Relaxed point defects in ScAl3N4 (Amm2)

Each is one defect in a periodic cell, named by the atoms that it adds and removes. Nearby atoms may have rearranged, and its site needn't be the most stable one. Unless it was free, the lattice is the bulk crystal's, which may come from another functional.

Mg in place of one Sc atom (Al27MgN36Sc8, charge +1), loosely relaxed in r2SCAN:
72
Lattice="9.5208 0 0 3.1736 0 -9.0103 0 9.5795 -4.5052" pbc="T T T"
Sc 9.712 9.575 -13.39
N 7.93 9.577 -12.39
Al 7.932 8 -11.339
Al 7.95 4.758 -11.233
Al 4.628 7.946 -11.218
Al 11.243 7.933 -11.207
N 6.301 8.119 -10.328
N 9.563 8.108 -10.325
N 3.164 4.69 -10.209
N 6.33 4.702 -10.2
N 9.545 4.69 -10.186
N 3.181 7.999 -10.031
Al 3.165 3.161 -9.063
Sc 6.321 6.426 -9.056
Sc 9.531 6.412 -9.054
Al 9.536 9.576 -9.085
Al 6.335 3.2 -9.02
Al 9.536 3.184 -9.014
Sc 6.164 0.008 -8.906
Sc 3.192 6.302 -8.921
N 7.927 9.578 -7.956
N 4.735 3.199 -7.878
N 7.932 3.205 -7.898
N 11.131 3.175 -7.873
N 7.914 6.393 -7.818
N 11.083 6.37 -7.755
N 4.809 6.428 -7.7
N 4.054 0.007 -7.629
N 11.815 -0.001 -7.621
Al 7.93 1.579 -6.84
Al 7.93 4.82 -6.776
Al 1.568 7.959 -6.772
Al 7.929 7.963 -6.793
Al 4.627 1.648 -6.71
Al 11.241 1.637 -6.701
Al 4.773 4.831 -6.733
Al 11.098 4.8 -6.745
Al 4.777 8.018 -6.695
N 6.302 1.465 -5.824
N 9.56 1.461 -5.824
N 9.503 7.847 -5.772
N 3.172 4.913 -5.693
N 6.36 4.884 -5.678
N 9.51 4.862 -5.698
N 3.147 7.967 -5.647
N 6.384 7.958 -5.632
N 3.178 1.584 -5.527
Mg 9.514 9.573 -4.904
Al 6.324 0.001 -4.574
Sc 9.521 3.157 -4.553
Al 9.51 6.402 -4.559
Sc 6.322 3.156 -4.545
Al 3.164 6.409 -4.514
Al 6.36 6.389 -4.506
Al 3.18 0.002 -4.444
Sc 3.196 3.28 -4.416
N 1.564 0.001 -3.381
N 4.786 0.005 -3.356
N 1.561 6.408 -3.383
N 4.76 6.365 -3.378
N 7.954 6.395 -3.372
N 1.563 3.209 -3.26
N 7.912 3.182 -3.309
N 4.805 3.159 -3.187
Al 1.569 1.623 -2.268
Al 7.93 1.61 -2.287
Al 1.559 4.779 -2.254
Al 7.941 4.753 -2.269
Al 4.775 1.568 -2.185
N 9.505 1.72 -1.265
N 3.144 1.633 -1.138
N 6.385 1.615 -1.125

Mg in place of one Sc atom (Al27MgN36Sc8, atomic moments summing to 0.8 μB), loosely relaxed in r2SCAN:
72
Lattice="9.5208 0 0 3.1736 0 -9.0103 0 9.5795 -4.5052" pbc="T T T"
Sc 9.591 9.577 -13.511
Al 4.729 7.982 -11.253
Al 7.934 8.005 -11.287
Al 11.141 7.976 -11.249
N 3.171 4.693 -10.201
N 6.344 4.701 -10.201
N 9.524 4.7 -10.197
N 3.176 8.06 -10.164
N 6.345 8.085 -10.229
N 9.525 8.084 -10.23
Al 3.171 3.164 -9.042
Al 6.344 3.195 -9.027
Al 9.522 3.194 -9.026
Sc 3.174 6.365 -8.994
Sc 6.347 6.397 -9.024
Sc 9.52 6.396 -9.024
N 4.756 3.199 -7.878
N 7.933 3.2 -7.883
N 11.109 3.194 -7.877
N 7.941 0.001 -7.81
N 4.772 6.394 -7.751
N 7.932 6.394 -7.769
N 11.099 6.39 -7.757
N 4.672 0.003 -7.72
N 11.21 0 -7.711
Al 7.933 1.577 -6.784
Al 1.582 4.811 -6.754
Al 4.762 4.813 -6.752
Al 7.935 4.817 -6.758
Al 4.73 1.601 -6.748
Al 11.141 1.603 -6.743
Al 1.559 7.974 -6.744
Al 4.764 7.974 -6.744
Al 7.955 7.975 -6.748
N 3.176 1.518 -5.661
N 6.345 1.495 -5.726
N 9.524 1.497 -5.728
N 3.173 4.885 -5.693
N 6.35 4.88 -5.688
N 9.519 4.881 -5.692
N 3.169 7.905 -5.692
N 6.355 7.904 -5.686
N 9.517 7.91 -5.692
Al 3.171 0 -4.503
Al 6.347 0 -4.529
Al 9.522 0.001 -4.533
Sc 3.174 3.208 -4.488
Sc 6.347 3.181 -4.517
Sc 9.518 3.186 -4.52
Al 3.169 6.391 -4.523
Al 6.349 6.386 -4.519
Al 9.518 6.415 -4.537
N 1.58 0.001 -3.381
N 4.766 0.002 -3.372
N 7.934 0.002 -3.392
N 1.582 6.388 -3.374
N 4.759 6.383 -3.377
N 7.937 6.385 -3.372
N 1.578 3.191 -3.253
N 7.931 3.186 -3.263
N 4.77 3.187 -3.245
Al 1.578 4.77 -2.252
Al 7.935 4.764 -2.255
Al 1.56 1.607 -2.238
Al 4.764 1.606 -2.237
Al 7.954 1.606 -2.242
Al 4.763 4.769 -2.248
N 3.168 1.68 -1.183
N 6.353 1.674 -1.177
N 9.517 1.671 -1.187
Mg 9.524 0 -0.087
Sc 3.118 0.001 0

Mg in place of one Sc atom (Al54MgN72Sc17, charge -1), relaxed in r2SCAN:
144
Lattice="-6.3472 9.5795 -4.5052 -6.3472 -9.5795 -4.5052 -6.3472 6.3864 9.0103" pbc="T T T"
N -11.123 0 -7.763
Al -11.12 -1.555 -6.772
Al -11.122 1.554 -6.772
N -9.521 -4.876 -5.696
N -9.523 -1.507 -5.692
N -12.695 1.51 -5.681
N -9.525 1.508 -5.691
N -9.523 4.876 -5.697
Sc -9.525 -3.19 -4.511
Al -12.694 0 -4.522
Al -9.52 0 -4.523
Sc -12.697 3.19 -4.508
Sc -9.526 3.19 -4.51
Al -9.518 6.388 -4.523
N -7.937 -6.387 -3.374
N -4.759 -6.388 -3.374
N -11.105 0.001 -3.371
N -7.931 0 -3.372
N -4.756 -0.001 -3.372
N -11.11 6.385 -3.374
N -7.938 6.386 -3.374
N -4.759 6.387 -3.374
N -11.109 -3.192 -3.252
N -7.936 -3.194 -3.255
N -4.764 -3.196 -3.254
N -7.937 3.193 -3.254
N -4.763 3.195 -3.254
N -7.919 9.58 -3.257
N -14.28 3.19 -3.248
N -11.108 3.19 -3.249
Al -7.936 -4.779 -2.256
Al -4.763 -4.781 -2.256
Al -7.934 4.779 -2.257
Al -4.761 4.78 -2.256
Al -11.101 8.005 -2.251
Al -7.922 8.024 -2.268
Al -7.923 11.135 -2.266
Al -11.108 -1.614 -2.249
Al -7.934 -1.617 -2.249
Al -4.755 -1.618 -2.245
Al -14.281 1.611 -2.245
Al -11.106 1.612 -2.246
Al -7.931 1.615 -2.25
Al -4.752 1.616 -2.246
Al -14.29 4.769 -2.242
Al -11.11 4.771 -2.249
N -9.521 -4.702 -1.19
N -6.349 -4.701 -1.191
N -12.694 -1.685 -1.188
N -9.52 -1.686 -1.187
N -6.348 -1.688 -1.186
N -3.174 -1.692 -1.191
N -12.692 1.684 -1.184
N -9.518 1.684 -1.186
N -6.345 1.687 -1.188
N -3.172 1.691 -1.192
N -15.871 4.694 -1.189
N -12.695 4.7 -1.185
N -9.521 4.701 -1.189
N -6.348 4.701 -1.192
N -12.693 8.074 -1.19
N -9.518 8.071 -1.186
N -6.347 8.071 -1.177
N -9.518 11.089 -1.183
Al -9.528 -3.196 -0.013
Al -6.351 -3.198 -0.015
Sc -12.692 -0.002 0.006
Sc -9.517 -0.003 0.004
Sc -6.328 0 -0.001
Sc -3.123 0.001 -0.002
Mg -0.001 0 0.002
Al -15.873 3.196 -0.015
Al -12.694 3.192 -0.013
Al -9.519 3.194 -0.017
Al -6.344 3.197 -0.019
Al -3.168 3.191 -0.019
Sc -15.921 6.387 -0.002
Sc -12.713 6.389 -0.002
Sc -9.526 6.39 -0.005
Sc -6.35 6.39 -0.006
Al -12.694 9.58 -0.015
Al -9.519 9.58 -0.018
Sc -9.522 12.772 0.002
N -11.108 -3.195 1.127
N -7.937 -3.195 1.133
N -14.28 3.195 1.132
N -11.105 3.195 1.132
N -7.932 3.194 1.13
N -4.76 3.193 1.13
N -14.281 9.578 1.131
N -11.109 9.578 1.133
N -7.935 9.579 1.134
N -4.743 0.001 1.249
N -14.299 6.387 1.247
N -11.117 6.387 1.249
N -14.28 -0.003 1.254
N -11.103 -0.002 1.255
N -7.923 0.002 1.251
N -7.938 6.387 1.252
N -11.106 12.774 1.256
Al -11.133 -1.589 2.277
Al -7.939 -1.578 2.259
Al -14.279 1.576 2.256
Al -11.108 1.575 2.258
Al -7.93 1.58 2.257
Al -4.751 1.576 2.256
Al -14.289 4.812 2.255
Al -11.109 4.81 2.255
Al -7.933 4.809 2.255
Al -4.761 4.808 2.253
Al -14.289 7.961 2.256
Al -11.109 7.965 2.256
Al -7.934 7.966 2.256
Al -14.279 11.196 2.256
Al -11.109 11.197 2.259
Al -11.134 14.359 2.28
N -12.694 -1.532 3.327
N -9.52 -1.501 3.313
N -12.693 1.501 3.319
N -9.518 1.512 3.318
N -6.344 1.508 3.318
N -12.696 4.88 3.316
N -9.521 4.879 3.315
N -6.347 4.877 3.316
N -12.696 7.894 3.318
N -9.522 7.893 3.316
N -12.695 11.271 3.319
N -9.52 11.262 3.32
N -12.697 14.304 3.328
Al -12.695 -0.04 4.479
Al -9.526 -0.003 4.488
Sc -12.696 3.187 4.5
Sc -9.519 3.196 4.508
Sc -6.346 3.194 4.51
Al -12.691 6.386 4.491
Al -9.514 6.386 4.493
Al -6.347 6.386 4.494
Sc -12.696 9.586 4.501
Sc -9.518 9.577 4.508
Al -12.695 12.812 4.48
N -7.933 6.385 5.632
N -7.934 3.195 5.759
Al -7.911 4.781 6.783
Al -7.909 7.991 6.783

C in place of one N atom (Al27CN35Sc9, charge +1), loosely relaxed in r2SCAN:
72
Lattice="9.5208 0 0 3.1736 0 -9.0103 0 9.5795 -4.5052" pbc="T T T"
N 4.947 9.486 -12.327
Al 4.851 7.937 -11.263
Al 7.991 8.004 -11.256
Al 11.079 4.804 -11.241
Al 11.213 7.988 -11.125
N 3.174 4.679 -10.23
N 6.337 4.691 -10.216
N 9.464 4.729 -10.232
N 6.418 8.067 -10.191
N 9.578 8.115 -10.189
N 3.291 7.939 -10.145
Al 9.446 3.243 -9.066
Al 3.149 3.201 -9.035
Al 6.329 3.197 -9.046
Sc 6.368 6.373 -9.012
Sc 9.514 6.407 -9.007
Al 3.168 9.439 -8.992
Al 6.348 9.575 -9.03
Sc 3.304 0.039 -8.944
Sc 9.747 0.036 -8.863
Sc 3.209 6.296 -8.949
N 4.75 3.19 -7.901
N 7.896 3.225 -7.88
N 11.019 3.318 -7.943
N 1.581 9.57 -7.862
N 4.761 9.565 -7.878
N 8.087 0.029 -7.752
N 4.811 6.367 -7.714
N 7.94 6.429 -7.732
N 11.095 6.415 -7.744
N 11.504 0.24 -7.29
Al 4.811 1.523 -6.881
Al 7.866 1.617 -6.76
Al 10.828 1.899 -6.741
Al 4.775 4.781 -6.729
Al 7.924 4.841 -6.737
Al 11.08 4.86 -6.73
Al 1.585 7.976 -6.727
Al 4.798 7.955 -6.731
Al 7.943 8.012 -6.733
C 2.948 1.137 -6.107
N 6.287 1.501 -5.711
N 3.165 4.789 -5.676
N 6.356 4.902 -5.657
N 9.505 4.914 -5.668
N 3.192 7.841 -5.708
N 9.375 1.607 -5.637
N 9.513 7.95 -5.638
N 6.372 7.981 -5.616
Sc 3.141 2.978 -4.647
Sc 3.343 9.533 -4.562
Al 9.514 0.043 -4.509
Sc 6.327 3.189 -4.509
Al 3.181 6.337 -4.525
Al 6.351 6.418 -4.495
Al 9.528 6.422 -4.495
Sc 9.472 3.267 -4.429
N 7.927 0.026 -3.369
N 1.605 6.355 -3.386
N 4.763 6.395 -3.38
N 4.696 3.147 -3.31
N 1.633 3.157 -3.3
N 7.944 6.464 -3.345
N 7.875 3.209 -3.201
Al 1.603 4.748 -2.278
Al 4.716 4.758 -2.3
Al 1.596 1.603 -2.244
Al 4.754 1.594 -2.247
Al 7.917 1.613 -2.23
N 3.171 1.673 -1.179
N 9.512 1.678 -1.169
N 6.332 1.648 -1.127

C in place of one N atom (Al27CN35Sc9, charge +3), loosely relaxed in r2SCAN:
72
Lattice="9.5208 0 0 3.1736 0 -9.0103 0 9.5795 -4.5052" pbc="T T T"
Sc 9.773 9.569 -13.461
Sc 6.393 9.555 -13.301
Al 7.961 7.977 -11.293
Al 11.139 7.879 -11.177
Al 4.587 7.895 -11.144
N 3.163 4.662 -10.263
N 6.28 8.148 -10.345
N 6.334 4.723 -10.22
N 9.513 4.687 -10.218
N 9.525 8.08 -10.228
N 3.092 7.904 -10.012
Al 3.156 3.195 -9.08
Al 6.361 3.248 -9.042
Al 9.511 3.2 -9.048
Sc 6.313 6.438 -9.049
Sc 9.517 6.37 -9.016
Al 9.517 9.572 -9.045
Sc 3.169 6.218 -8.905
Al 3.168 9.417 -8.9
N 7.939 3.221 -7.901
N 11.121 3.191 -7.886
N 4.747 3.355 -7.934
N 1.571 9.576 -7.863
N 8.096 0.008 -7.809
N 7.897 6.403 -7.798
N 11.08 6.356 -7.707
N 4.781 6.461 -7.699
N 11.625 0.004 -7.627
C 3.511 0.341 -7.095
Al 4.819 1.87 -6.855
Al 8.001 1.628 -6.817
Al 11.08 1.662 -6.788
Al 7.918 4.832 -6.765
Al 1.584 7.938 -6.754
Al 7.904 7.979 -6.797
Al 11.083 4.797 -6.705
Al 4.772 4.894 -6.707
Al 4.767 8.022 -6.687
N 3.286 1.207 -5.874
N 6.338 1.506 -5.862
N 9.571 1.509 -5.731
N 6.35 4.891 -5.67
N 9.491 4.873 -5.682
N 9.483 7.893 -5.724
N 3.17 4.838 -5.64
N 6.366 7.948 -5.647
N 3.135 7.965 -5.596
Al 6.314 0.021 -4.587
Sc 3.197 3.067 -4.562
Sc 6.331 3.184 -4.529
Sc 9.511 3.201 -4.499
Al 3.15 6.376 -4.479
Al 6.339 6.397 -4.507
Al 9.474 6.392 -4.536
N 4.762 0.009 -3.368
N 7.903 0.011 -3.444
N 1.531 6.421 -3.382
N 4.749 6.38 -3.376
N 7.918 6.396 -3.374
N 4.723 3.136 -3.254
N 1.645 3.174 -3.302
N 7.897 3.18 -3.287
Al 1.611 1.621 -2.276
Al 7.897 1.602 -2.298
Al 1.583 4.762 -2.277
Al 4.746 4.76 -2.268
Al 7.914 4.762 -2.274
Al 4.753 1.569 -2.194
N 9.499 1.7 -1.257
N 3.122 1.609 -1.069
N 6.359 1.635 -1.15
Sc 0.278 0.031 -0.221

C in place of one N atom (Al27CN35Sc9, charge +2, atomic moments summing to 0.6 μB), loosely relaxed in r2SCAN:
72
Lattice="9.5208 0 0 3.1736 0 -9.0103 0 9.5795 -4.5052" pbc="T T T"
N 4.896 9.492 -12.316
Al 4.856 7.918 -11.265
Al 7.985 7.996 -11.27
Al 11.077 4.796 -11.24
Al 11.227 7.935 -11.113
N 3.178 4.669 -10.241
N 6.329 4.685 -10.212
N 9.457 4.737 -10.241
N 6.421 8.063 -10.2
N 9.588 8.127 -10.22
N 3.303 7.918 -10.144
Al 3.147 3.195 -9.055
Al 6.328 3.192 -9.051
Al 9.434 3.251 -9.087
Sc 6.37 6.37 -9.011
Sc 9.509 6.415 -9.017
Al 3.21 9.379 -8.968
Al 6.361 9.563 -9.03
Sc 3.266 0.022 -8.945
Sc 9.713 0.031 -8.854
Sc 3.219 6.271 -8.944
N 11.021 3.349 -7.978
N 4.728 3.171 -7.881
N 7.891 3.224 -7.885
N 4.777 9.555 -7.878
N 8.057 0.032 -7.759
N 11.096 6.426 -7.759
N 4.817 6.358 -7.706
N 7.944 6.43 -7.734
N 11.552 0.3 -7.167
Al 4.867 1.522 -6.9
Al 7.854 1.624 -6.769
Al 10.764 1.984 -6.777
Al 4.777 4.78 -6.714
Al 7.925 4.841 -6.74
Al 11.08 4.88 -6.737
Al 4.807 7.945 -6.722
Al 1.593 7.98 -6.742
Al 7.95 8.012 -6.738
C 2.833 1.048 -6.186
N 6.28 1.498 -5.703
N 3.159 4.783 -5.677
N 6.361 4.897 -5.653
N 9.51 4.911 -5.676
N 3.193 7.842 -5.713
N 9.364 1.622 -5.645
N 6.382 7.984 -5.609
N 9.527 7.955 -5.648
Sc 3.133 2.983 -4.64
Sc 3.312 9.526 -4.563
Al 9.518 0.048 -4.528
Sc 6.323 3.191 -4.499
Al 3.185 6.333 -4.529
Al 6.356 6.414 -4.495
Al 9.539 6.418 -4.505
Sc 9.458 3.277 -4.42
N 1.602 0.009 -3.396
N 7.94 0.021 -3.38
N 1.609 6.353 -3.393
N 4.764 6.392 -3.386
N 7.957 6.46 -3.352
N 4.683 3.139 -3.309
N 1.631 3.153 -3.307
N 7.867 3.201 -3.193
Al 1.605 4.746 -2.283
Al 4.707 4.758 -2.304
Al 1.598 1.601 -2.248
Al 4.752 1.587 -2.243
Al 7.915 1.6 -2.235
N 3.166 1.663 -1.177
N 9.512 1.656 -1.167
N 6.332 1.639 -1.123

C in place of one N atom (Al54CN71Sc18, charge -1), relaxed in r2SCAN:
144
Lattice="-6.3472 9.5795 -4.5052 -6.3472 -9.5795 -4.5052 -6.3472 6.3864 9.0103" pbc="T T T"
Sc -12.694 0.011 -8.984
N -11.085 -0.004 -7.763
Al -11.113 -1.572 -6.75
Al -11.108 1.601 -6.738
N -9.531 -4.874 -5.71
N -9.518 -1.511 -5.695
N -9.475 1.496 -5.702
N -9.526 4.875 -5.699
C -12.699 1.581 -5.645
Sc -9.524 -3.196 -4.512
Al -12.696 0.023 -4.503
Al -9.522 0 -4.522
Sc -9.547 3.176 -4.519
Sc -6.362 3.194 -4.511
Sc -12.698 3.262 -4.453
Al -9.52 6.381 -4.526
N -7.958 -6.364 -3.414
N -7.927 0 -3.372
N -4.757 -0.001 -3.374
N -11.104 6.382 -3.375
N -7.937 6.382 -3.376
N -4.767 6.386 -3.376
N -7.938 -3.187 -3.262
N -4.758 -3.185 -3.262
N -11.085 -0.028 -3.342
N -7.948 3.194 -3.258
N -4.773 3.194 -3.259
N -7.962 9.573 -3.264
N -11.101 -3.205 -3.246
N -14.314 3.194 -3.208
N -11.077 3.194 -3.21
Al -7.928 -4.78 -2.261
Al -4.769 -4.778 -2.262
Al -7.932 -1.616 -2.252
Al -4.76 -1.615 -2.252
Al -7.938 1.617 -2.254
Al -4.763 1.616 -2.256
Al -7.938 4.771 -2.253
Al -4.77 4.776 -2.258
Al -11.106 7.998 -2.254
Al -11.097 -1.627 -2.242
Al -14.286 1.603 -2.248
Al -11.103 1.603 -2.25
Al -14.289 4.771 -2.233
Al -11.099 4.772 -2.237
Al -7.931 8.007 -2.248
Al -7.941 11.18 -2.236
N -9.515 -4.712 -1.187
N -6.347 -4.665 -1.211
N -12.689 -1.698 -1.18
N -9.51 -1.699 -1.18
N -6.345 -1.678 -1.191
N -3.175 -1.69 -1.192
N -12.694 1.677 -1.183
N -9.512 1.68 -1.176
N -6.348 1.692 -1.196
N -3.178 1.688 -1.202
N -15.875 4.706 -1.172
N -12.692 4.702 -1.18
N -9.512 4.707 -1.175
N -6.351 4.699 -1.193
N -6.349 8.049 -1.18
N -12.691 8.073 -1.191
N -9.524 8.068 -1.19
N -9.571 11.074 -1.196
Al -9.515 -3.206 -0.014
Al -6.346 -3.189 -0.022
Sc -12.697 -0.007 -0.003
Sc -9.524 -0.009 -0.002
Sc -6.354 0.005 -0.012
Sc -3.184 0.002 -0.008
Al -15.875 3.194 -0.012
Al -12.694 3.188 -0.018
Al -9.516 3.192 -0.016
Al -6.347 3.195 -0.022
Al -3.178 3.198 -0.032
Sc -15.857 6.396 0.004
Sc -12.682 6.388 -0.004
Sc -9.51 6.391 0.004
Sc -6.345 6.382 0.006
Al -12.694 9.578 -0.018
Al -9.518 9.579 -0.017
Sc -9.502 12.751 -0.005
N -11.104 -3.201 1.134
N -7.931 -3.198 1.135
N -14.282 3.193 1.128
N -11.105 3.195 1.128
N -7.929 3.191 1.13
N -4.766 3.189 1.124
N -14.277 9.578 1.127
N -11.112 9.576 1.136
N -7.936 -0.003 1.249
N -4.776 -0.007 1.244
N -7.957 9.551 1.165
N -14.283 -0.003 1.253
N -11.111 -0.003 1.252
N -14.26 6.381 1.251
N -11.097 6.385 1.257
N -7.931 6.378 1.265
N -11.101 12.772 1.258
Al -7.938 1.577 2.249
Al -4.778 1.571 2.25
Al -11.107 -1.583 2.256
Al -7.93 -1.583 2.252
Al -14.284 1.58 2.252
Al -11.11 1.579 2.251
Al -14.28 4.806 2.255
Al -11.104 4.805 2.256
Al -7.929 4.8 2.259
Al -4.754 4.797 2.259
Al -14.264 7.959 2.255
Al -11.099 7.963 2.26
Al -7.934 7.956 2.267
Al -14.286 11.191 2.256
Al -11.107 11.193 2.26
Al -11.107 14.349 2.265
N -12.692 -1.511 3.316
N -9.515 -1.504 3.306
N -12.696 1.512 3.308
N -9.519 1.513 3.303
N -6.362 1.505 3.315
N -12.69 4.88 3.316
N -9.517 4.873 3.319
N -6.343 4.867 3.323
N -12.679 7.892 3.319
N -9.52 7.884 3.329
N -12.698 11.267 3.317
N -9.529 11.259 3.331
N -12.696 14.288 3.326
Al -12.695 0.001 4.49
Al -9.518 0.004 4.475
Sc -12.696 3.193 4.5
Sc -9.516 3.188 4.504
Sc -6.339 3.185 4.51
Al -12.691 6.385 4.49
Al -9.518 6.38 4.494
Al -6.342 6.378 4.493
Sc -9.526 9.575 4.508
Al -12.698 12.777 4.49
N -11.085 0.023 5.599
N -7.93 6.381 5.638
N -7.93 3.193 5.761
Al -7.93 4.771 6.768
Al -7.93 7.998 6.763

C in place of one N atom (Al54CN71Sc18, atomic moments summing to 0.7 μB), relaxed in r2SCAN:
144
Lattice="-6.3472 9.5795 -4.5052 -6.3472 -9.5795 -4.5052 -6.3472 6.3864 9.0103" pbc="T T T"
Sc -12.693 0.014 -8.989
N -11.08 0.004 -7.76
Al -11.013 1.613 -6.795
Al -11.101 -1.571 -6.747
C -12.694 1.425 -5.759
N -9.533 -4.87 -5.705
N -9.517 -1.503 -5.688
N -9.466 1.51 -5.692
N -9.519 4.875 -5.693
Sc -9.522 -3.193 -4.506
Sc -6.348 -3.193 -4.507
Al -9.514 0.001 -4.515
Sc -12.698 3.142 -4.536
Sc -9.526 3.191 -4.506
Sc -6.355 3.192 -4.508
Al -9.519 6.384 -4.52
Al -12.693 -0.05 -4.435
N -7.964 -6.364 -3.406
N -7.929 -0.004 -3.366
N -4.76 -0.006 -3.367
N -11.105 6.379 -3.375
N -7.934 6.391 -3.37
N -4.762 6.395 -3.372
N -7.935 -3.196 -3.251
N -4.763 -3.196 -3.252
N -11.088 -0.025 -3.336
N -14.269 3.177 -3.26
N -11.125 3.18 -3.26
N -7.941 3.194 -3.251
N -4.768 3.195 -3.254
N -7.957 9.583 -3.254
N -11.107 -3.203 -3.248
Al -7.939 -4.776 -2.252
Al -4.757 -4.775 -2.253
Al -4.766 1.614 -2.253
Al -14.274 4.758 -2.255
Al -11.114 4.763 -2.256
Al -7.94 4.774 -2.252
Al -4.769 4.778 -2.256
Al -11.105 7.998 -2.255
Al -11.097 -1.635 -2.228
Al -7.932 -1.622 -2.244
Al -4.761 -1.622 -2.247
Al -14.283 1.606 -2.24
Al -11.109 1.607 -2.241
Al -7.938 1.614 -2.25
Al -7.937 8.007 -2.242
N -9.522 -4.709 -1.185
N -6.347 -4.724 -1.187
N -12.692 -1.7 -1.178
N -9.512 -1.699 -1.174
N -6.345 -1.701 -1.186
N -3.173 -1.692 -1.189
N -12.696 1.679 -1.18
N -9.522 1.686 -1.186
N -6.351 1.684 -1.192
N -3.179 1.688 -1.195
N -15.862 4.692 -1.194
N -12.694 4.693 -1.189
N -9.527 4.698 -1.193
N -6.354 4.7 -1.192
N -12.689 8.069 -1.192
N -9.521 8.074 -1.186
N -6.346 8.068 -1.178
N -9.576 11.089 -1.189
Al -9.516 -3.204 -0.007
Al -6.345 -3.21 -0.016
Sc -12.698 -0.009 0.002
Sc -9.526 -0.004 -0.002
Sc -6.354 -0.007 -0.012
Sc -3.186 -0.002 -0.015
Al -15.868 3.193 -0.014
Al -12.696 3.19 -0.014
Al -9.525 3.193 -0.018
Al -6.356 3.191 -0.023
Al -3.193 3.203 -0.036
Sc -15.851 6.381 -0.016
Sc -12.683 6.381 -0.009
Sc -9.517 6.383 -0.005
Sc -6.347 6.375 0.004
Al -12.69 9.577 -0.02
Al -9.524 9.579 -0.013
Sc -9.524 12.767 0.004
N -11.105 -3.199 1.136
N -7.928 -3.205 1.134
N -14.282 3.195 1.133
N -11.109 3.193 1.131
N -7.937 3.192 1.126
N -4.773 3.192 1.123
N -14.271 9.58 1.127
N -11.108 9.577 1.136
N -7.937 -0.004 1.247
N -4.77 -0.004 1.244
N -14.267 6.385 1.246
N -7.951 9.554 1.168
N -14.284 -0.002 1.256
N -11.112 -0.003 1.255
N -11.099 6.384 1.252
N -7.934 6.377 1.257
N -11.109 12.771 1.26
Al -7.942 1.578 2.247
Al -4.793 1.576 2.247
Al -1.681 1.614 2.217
Al -11.107 -1.582 2.258
Al -7.928 -1.585 2.25
Al -14.286 1.581 2.255
Al -11.112 1.579 2.254
Al -14.278 4.81 2.256
Al -11.106 4.806 2.257
Al -7.935 4.798 2.259
Al -4.762 4.798 2.259
Al -7.94 7.945 2.276
Al -14.249 7.964 2.25
Al -11.097 7.961 2.26
Al -14.279 11.192 2.258
Al -11.109 11.192 2.261
Al -11.109 14.351 2.263
N -12.694 -1.51 3.322
N -9.514 -1.508 3.311
N -12.699 1.51 3.315
N -9.521 1.513 3.305
N -6.365 1.504 3.313
N -12.693 4.88 3.318
N -9.521 4.873 3.322
N -6.348 4.869 3.322
N -12.676 7.89 3.32
N -9.521 7.882 3.332
N -12.695 11.269 3.323
N -9.523 11.264 3.323
N -12.693 14.293 3.331
Al -12.695 0.003 4.488
Al -9.503 0.008 4.47
Sc -9.519 3.188 4.506
Sc -6.348 3.185 4.507
Al -12.69 6.384 4.493
Al -9.521 6.378 4.499
Al -6.345 6.375 4.497
Sc -9.525 9.575 4.507
Al -12.695 12.779 4.493
N -11.078 0.022 5.606
N -7.932 6.381 5.643
N -7.932 3.193 5.763
Al -7.93 4.771 6.768
Al -7.933 7.998 6.764

Ca in place of one Sc atom (Al27CaN36Sc8, charge +1, atomic moments summing to 1.5 μB), relaxed in r2SCAN:
72
Lattice="9.5208 0 0 3.1736 0 -9.0103 0 9.5795 -4.5052" pbc="T T T"
N 7.945 9.578 -12.233
Al 11.089 4.774 -11.252
Al 11.103 8.021 -11.251
Al 4.767 8.016 -11.25
Al 7.94 8.001 -11.24
N 3.174 4.69 -10.209
N 6.344 4.687 -10.2
N 9.516 4.694 -10.194
N 3.177 8.08 -10.192
N 6.355 8.07 -10.177
N 9.522 8.066 -10.168
Sc 6.372 0 -8.991
Sc 9.516 0 -8.993
Al 6.347 3.192 -9.016
Al 9.515 3.193 -9.015
Al 3.17 3.26 -8.964
Sc 3.184 6.39 -9.037
Sc 6.335 6.373 -9.027
Sc 9.518 6.377 -9.011
Al 9.52 9.576 -9.017
N 4.757 3.199 -7.867
N 7.931 3.189 -7.866
N 11.107 3.194 -7.865
N 4.753 6.398 -7.763
N 7.92 6.37 -7.767
N 11.125 6.371 -7.773
N 4.829 0.002 -7.72
N 11.066 0 -7.735
Al 7.921 4.799 -6.752
Al 1.672 7.947 -6.81
Al 7.845 7.947 -6.807
Al 4.758 7.972 -6.753
Al 4.766 1.57 -6.746
Al 7.938 1.574 -6.735
Al 11.107 1.558 -6.747
Al 1.594 4.806 -6.745
Al 4.76 4.827 -6.75
N 9.517 7.682 -5.851
N 3.178 1.506 -5.687
N 6.355 1.51 -5.673
N 9.523 1.505 -5.667
N 3.174 4.895 -5.691
N 6.343 4.895 -5.693
N 9.519 4.88 -5.694
N 3.174 7.893 -5.686
N 6.34 7.892 -5.688
Ca 9.541 9.577 -4.647
Al 3.189 0.004 -4.526
Al 6.335 0.001 -4.52
Sc 3.187 3.201 -4.53
Sc 6.33 3.207 -4.522
Sc 9.518 3.186 -4.506
Al 9.514 6.318 -4.459
Al 3.176 6.39 -4.51
Al 6.341 6.392 -4.511
N 1.592 0.001 -3.354
N 4.759 0.005 -3.364
N 1.583 6.389 -3.362
N 4.759 6.389 -3.362
N 7.931 6.388 -3.36
N 7.93 0.002 -3.35
N 1.599 3.206 -3.271
N 4.755 3.191 -3.253
N 7.92 3.21 -3.265
Al 1.672 1.633 -2.303
Al 7.847 1.633 -2.299
Al 4.759 1.617 -2.245
Al 1.598 4.77 -2.247
Al 4.757 4.768 -2.248
N 9.518 1.895 -1.341
N 3.174 1.689 -1.178
N 6.342 1.692 -1.179
